Relaxed surfaces of TiZn7Fe40 (Cm)

Miller indices refer to the conventional cell with roughly a = 8.2 Å, b = 5.8 Å, c = 24.5 Å, beta = 90.2°. A slab's termination, or an adsorbate's site, needn't be the most stable one. Unless it was free, the lattice is the bulk crystal's, which may come from another functional.

A (001) slab with H added as an adsorbate (Fe40HTiZn7, net moment 90.8 μB), relaxed in RPBE with the first 40 atoms held:
49
Lattice="5.06 0 0 1.7071 4.7633 0 0 0 37.0385" pbc="T T F"
Zn 1.733 1.22 6.154
Zn 4.263 1.224 6.169
Zn 2.591 3.6 6.169
Zn 5.12 3.604 6.16
Fe 0.046 0.032 8.325
Fe 2.575 0.034 8.323
Fe 0.901 2.413 8.323
Fe 3.43 2.415 8.328
Fe 1.738 1.223 10.32
Fe 4.269 1.222 10.316
Fe 2.59 3.606 10.316
Fe 5.122 3.605 10.313
Fe 0.047 0.033 12.339
Fe 2.577 0.031 12.337
Fe 0.898 2.416 12.337
Fe 3.429 2.414 12.334
Fe 1.737 1.223 14.331
Fe 4.267 1.224 14.333
Fe 2.592 3.604 14.333
Fe 5.122 3.605 14.331
Fe 0.046 0.032 16.322
Fe 2.576 0.032 16.32
Fe 0.899 2.414 16.32
Fe 3.43 2.414 16.322
Fe 1.737 1.223 18.306
Fe 4.267 1.223 18.305
Fe 2.591 3.604 18.305
Fe 5.121 3.605 18.305
Fe 0.045 0.032 20.296
Fe 2.575 0.032 20.294
Fe 0.899 2.414 20.294
Fe 3.429 2.413 20.293
Fe 1.737 1.223 22.294
Fe 4.268 1.218 22.288
Fe 2.587 3.607 22.288
Fe 5.118 3.603 22.297
Fe 0.042 0.03 24.31
Fe 2.568 0.035 24.304
Fe 0.9 2.406 24.304
Fe 3.426 2.411 24.302
Fe 4.267 1.248 26.271
Fe 2.615 3.597 26.272
Fe 1.727 1.216 26.388
Fe 5.121 3.604 26.367
Ti 6.709 4.723 28.168
Zn 3.257 2.293 28.386
Zn 5.762 2.407 29.073
Zn 4.209 4.613 29.075
H 0.941 0.664 29.685
